Relaxed structures: Fm-3m TaC(100) on C2/m Ni3Sn4(001)

10 cells of TaC(100) on 4 of Ni3Sn4(001), with [001] along [130]; the film is strained by +4.0% and −5.0% in the plane and +0.3% along its normal. The learned potential PET-MAD placed the film on the substrate, for up to three pairs of terminations. DFT then relaxed up to 6 Å on each side of the interface, with the rest of the substrate held and the rest of the film rigid, and the same atoms of each slab alone.

The interface (60 C, 36 Ni, 48 Sn and 60 Ta atoms), relaxed in r2SCAN+rVV10:
204
Lattice="-6.0609 6.0676 0 -10.1015 -6.0676 0 0 0 40.32" pbc="T T F"
Sn -12.122 -3.918 6.825
Sn -8.082 -3.918 6.825
Sn -10.102 2.15 6.825
Sn -6.061 2.15 6.825
Ni -10.102 -5.504 6.913
Ni -12.122 0.563 6.913
Ni -8.081 0.563 6.913
Ni -4.041 0.563 6.913
Sn -14.144 -1.028 7.285
Sn -10.103 -1.028 7.285
Sn -6.063 -1.028 7.285
Sn -2.022 -1.028 7.285
Ni -10.103 -3.331 8.334
Ni -6.062 -3.331 8.334
Ni -8.083 2.737 8.334
Ni -4.042 2.737 8.334
Sn -10.101 -5.703 9.36
Sn -12.122 0.365 9.36
Sn -8.081 0.365 9.36
Sn -4.04 0.365 9.36
Sn -12.123 -2.874 9.883
Sn -8.082 -2.874 9.883
Sn -10.102 3.193 9.883
Sn -6.062 3.193 9.883
Ni -14.142 -1.2 10.05
Ni -10.101 -1.2 10.05
Ni -6.061 -1.2 10.05
Ni -2.02 -1.2 10.05
Ni -12.122 -0.791 11.683
Ni -8.081 -0.791 11.683
Ni -4.041 -0.791 11.683
Ni -6.061 5.276 11.683
Sn -14.142 0.915 11.799
Sn -10.102 0.915 11.799
Sn -6.061 0.915 11.799
Sn -2.02 0.915 11.799
Sn -10.101 -2.36 12.43
Sn -6.061 -2.36 12.43
Sn -8.081 3.708 12.43
Sn -4.041 3.708 12.43
Ni -10.102 -4.705 13.372
Ni -12.122 1.363 13.372
Ni -8.081 1.363 13.372
Ni -4.041 1.363 13.372
Sn -12.122 -0.983 14.313
Sn -8.081 -0.983 14.313
Sn -4.041 -0.983 14.313
Sn -6.061 5.085 14.313
Sn -8.081 -4.258 14.944
Sn -10.102 1.81 14.944
Sn -6.061 1.81 14.944
Sn -2.02 1.81 14.944
Ni -10.101 -2.551 15.06
Ni -6.061 -2.551 15.06
Ni -8.081 3.516 15.06
Ni -4.041 3.517 15.06
Ni -12.155 -2.161 16.714
Ni -8.092 -2.204 16.721
Ni -4.01 -2.205 16.696
Sn -6.052 -0.487 16.707
Ni -6.054 3.89 16.725
Sn -10.138 -0.47 16.759
Sn -1.978 -0.473 16.766
Sn -14.157 -0.449 16.824
Sn -10.127 -3.647 17.514
Sn -12.105 2.408 17.508
Sn -8.054 2.351 17.514
Sn -4.059 2.369 17.516
Ni -8.067 -0.058 18.209
Ni -4.038 -0.038 18.211
Ni -10.105 -6.009 18.398
Ni -12.135 0.045 18.368
Sn -3.951 -2.277 19.392
Sn -12.232 -2.245 19.386
Sn -6.069 3.811 19.365
Sn -8.089 -2.269 19.491
Sn -6.052 0.367 19.635
Sn -10.031 0.466 19.686
Sn -2.096 0.53 19.719
Sn -14.151 0.679 19.834
Ni -10.257 -3.824 20.211
Ni -11.982 2.218 20.184
Ni -7.982 2.171 20.329
Ni -4.147 2.222 20.348
C -11.255 -3.801 22.217
C -10.96 2.266 22.216
C -14.332 -0.776 22.253
C -11.121 -0.767 22.316
C -4.636 -0.752 22.32
C -1.409 -0.767 22.271
C -7.89 -0.749 22.338
C -7.689 2.275 22.258
C -4.431 2.267 22.271
Ta -9.751 -5.304 22.437
C -8.074 -3.787 22.431
Ta -12.758 -2.253 22.388
Ta -9.55 -2.26 22.413
Ta -6.399 -2.272 22.403
Ta -6.182 0.73 22.424
Ta -9.253 3.772 22.405
Ta -5.966 3.807 22.375
Ta -9.425 0.74 22.455
Ta -2.929 0.728 22.452
Ta -12.625 0.769 22.464
C -12.818 -2.282 24.544
Ta -7.676 2.274 24.547
Ta -4.448 2.276 24.531
C -9.193 3.792 24.549
C -5.96 3.788 24.535
C -9.794 -5.316 24.567
Ta -11.309 -3.788 24.561
Ta -8.085 -3.795 24.608
C -9.592 -2.276 24.562
C -6.362 -2.271 24.559
Ta -14.336 -0.781 24.574
Ta -11.101 -0.76 24.6
Ta -1.417 -0.771 24.571
Ta -7.876 -0.749 24.604
Ta -4.641 -0.748 24.587
C -12.622 0.759 24.584
C -9.397 0.763 24.588
C -6.16 0.762 24.573
C -2.923 0.758 24.576
Ta -10.905 2.283 24.583
Ta -9.788 -5.306 26.782
C -11.309 -3.793 26.809
C -8.078 -3.794 26.841
Ta -12.833 -2.279 26.762
Ta -9.6 -2.278 26.779
Ta -6.367 -2.281 26.786
C -14.344 -0.761 26.821
C -11.11 -0.761 26.83
C -7.875 -0.761 26.837
C -4.644 -0.762 26.827
C -1.411 -0.76 26.817
Ta -12.623 0.755 26.781
Ta -9.386 0.76 26.78
Ta -6.157 0.759 26.783
Ta -2.922 0.765 26.771
C -10.909 2.273 26.817
C -7.674 2.275 26.807
C -4.443 2.274 26.803
Ta -9.189 3.789 26.762
Ta -5.957 3.791 26.762
C -9.797 -5.312 29.044
Ta -11.312 -3.795 29.044
Ta -8.08 -3.795 29.044
C -12.827 -2.278 29.044
C -9.595 -2.278 29.044
C -6.362 -2.278 29.044
Ta -14.343 -0.761 29.044
Ta -11.11 -0.761 29.044
Ta -7.878 -0.761 29.044
Ta -4.645 -0.761 29.044
Ta -1.413 -0.761 29.044
C -12.625 0.756 29.044
C -9.393 0.756 29.044
C -6.16 0.756 29.044
C -2.928 0.756 29.044
Ta -10.908 2.273 29.044
Ta -7.676 2.273 29.044
Ta -4.443 2.273 29.044
C -9.191 3.79 29.044
C -5.958 3.79 29.044
Ta -9.795 -5.311 31.217
Ta -12.826 -2.277 31.217
Ta -9.593 -2.277 31.217
Ta -6.361 -2.277 31.217
Ta -12.624 0.757 31.217
Ta -9.391 0.757 31.217
Ta -6.159 0.757 31.217
Ta -2.926 0.757 31.217
Ta -9.189 3.791 31.217
Ta -5.957 3.791 31.217
C -11.309 -3.792 31.296
C -8.076 -3.792 31.296
C -14.339 -0.758 31.296
C -11.107 -0.758 31.296
C -7.874 -0.758 31.296
C -4.642 -0.758 31.296
C -1.409 -0.758 31.296
C -10.905 2.276 31.296
C -7.672 2.276 31.296
C -4.44 2.276 31.296
Ta -11.306 -3.789 33.357
Ta -8.073 -3.789 33.357
Ta -14.336 -0.755 33.357
Ta -11.104 -0.755 33.357
Ta -7.871 -0.755 33.357
Ta -4.639 -0.755 33.357
Ta -1.406 -0.755 33.357
Ta -10.902 2.279 33.357
Ta -7.669 2.279 33.357
Ta -4.437 2.279 33.357
C -9.791 -5.306 33.586
C -12.821 -2.272 33.586
C -9.588 -2.272 33.586
C -6.356 -2.272 33.586
C -12.619 0.761 33.586
C -9.386 0.761 33.586
C -6.154 0.761 33.586
C -2.921 0.761 33.586
C -9.184 3.795 33.586
C -5.952 3.795 33.586

The strained slab of Fm-3m TaC(100) alone (60 C and 60 Ta atoms), relaxed in r2SCAN+rVV10:
120
Lattice="-6.0609 6.0676 0 -10.1015 -6.0676 0 0 0 25.6" pbc="T T F"
C -11.315 -3.811 7.14
C -8.083 -3.811 7.14
C -14.346 -0.777 7.14
C -11.113 -0.777 7.14
C -7.881 -0.777 7.14
C -4.648 -0.777 7.14
C -1.416 -0.777 7.14
C -10.911 2.257 7.14
C -7.679 2.257 7.14
C -4.446 2.257 7.14
Ta -9.8 -5.328 7.344
Ta -12.83 -2.294 7.344
Ta -9.598 -2.294 7.344
Ta -6.365 -2.294 7.344
Ta -12.628 0.74 7.344
Ta -9.396 0.74 7.344
Ta -6.163 0.74 7.344
Ta -2.931 0.74 7.344
Ta -9.194 3.774 7.344
Ta -5.961 3.774 7.344
C -9.8 -5.328 9.423
C -12.831 -2.294 9.423
C -9.598 -2.294 9.423
C -6.365 -2.294 9.423
C -12.629 0.74 9.423
C -9.396 0.74 9.423
C -6.163 0.74 9.423
C -2.931 0.74 9.423
C -9.194 3.774 9.423
C -5.961 3.774 9.423
Ta -11.315 -3.811 9.472
Ta -8.083 -3.811 9.472
Ta -14.346 -0.777 9.472
Ta -11.113 -0.777 9.472
Ta -7.881 -0.777 9.472
Ta -4.648 -0.777 9.472
Ta -1.416 -0.777 9.472
Ta -10.911 2.257 9.472
Ta -7.679 2.257 9.472
Ta -4.446 2.257 9.472
Ta -9.799 -5.326 11.641
Ta -12.829 -2.293 11.641
Ta -9.597 -2.293 11.641
Ta -6.364 -2.293 11.641
Ta -12.627 0.741 11.641
Ta -9.395 0.741 11.641
Ta -6.162 0.741 11.641
Ta -2.93 0.741 11.641
Ta -9.193 3.775 11.641
Ta -5.96 3.775 11.641
C -11.314 -3.809 11.697
C -8.081 -3.809 11.697
C -14.344 -0.776 11.697
C -11.112 -0.776 11.697
C -7.879 -0.776 11.697
C -4.647 -0.776 11.697
C -1.414 -0.776 11.697
C -10.91 2.258 11.697
C -7.677 2.258 11.697
C -4.445 2.258 11.697
C -9.8 -5.328 13.912
Ta -11.315 -3.811 13.912
Ta -8.083 -3.811 13.912
C -12.83 -2.294 13.912
C -9.598 -2.294 13.912
C -6.365 -2.294 13.912
Ta -14.345 -0.777 13.912
Ta -11.113 -0.777 13.912
Ta -7.881 -0.777 13.912
Ta -4.648 -0.777 13.912
Ta -1.415 -0.777 13.912
C -12.628 0.74 13.912
C -9.396 0.74 13.912
C -6.163 0.74 13.912
C -2.931 0.74 13.912
Ta -10.911 2.257 13.912
Ta -7.678 2.257 13.912
Ta -4.446 2.257 13.912
C -9.194 3.774 13.912
C -5.961 3.774 13.912
Ta -9.798 -5.326 16.086
Ta -12.829 -2.293 16.086
Ta -9.596 -2.293 16.086
Ta -6.364 -2.293 16.086
Ta -12.627 0.741 16.086
Ta -9.394 0.741 16.086
Ta -6.162 0.741 16.086
Ta -2.929 0.741 16.086
Ta -9.192 3.775 16.086
Ta -5.96 3.775 16.086
C -11.312 -3.808 16.165
C -8.079 -3.808 16.165
C -14.342 -0.774 16.165
C -11.11 -0.774 16.165
C -7.877 -0.774 16.165
C -4.645 -0.774 16.165
C -1.412 -0.774 16.165
C -10.908 2.26 16.165
C -7.675 2.26 16.165
C -4.443 2.26 16.165
Ta -11.309 -3.805 18.225
Ta -8.076 -3.805 18.225
Ta -14.339 -0.771 18.225
Ta -11.107 -0.771 18.225
Ta -7.874 -0.771 18.225
Ta -4.642 -0.771 18.225
Ta -1.409 -0.771 18.225
Ta -10.905 2.263 18.225
Ta -7.672 2.263 18.225
Ta -4.44 2.263 18.225
C -9.793 -5.322 18.455
C -12.824 -2.288 18.455
C -9.591 -2.288 18.455
C -6.359 -2.288 18.455
C -12.622 0.746 18.455
C -9.389 0.746 18.455
C -6.157 0.746 18.455
C -2.924 0.746 18.455
C -9.187 3.779 18.455
C -5.955 3.779 18.455
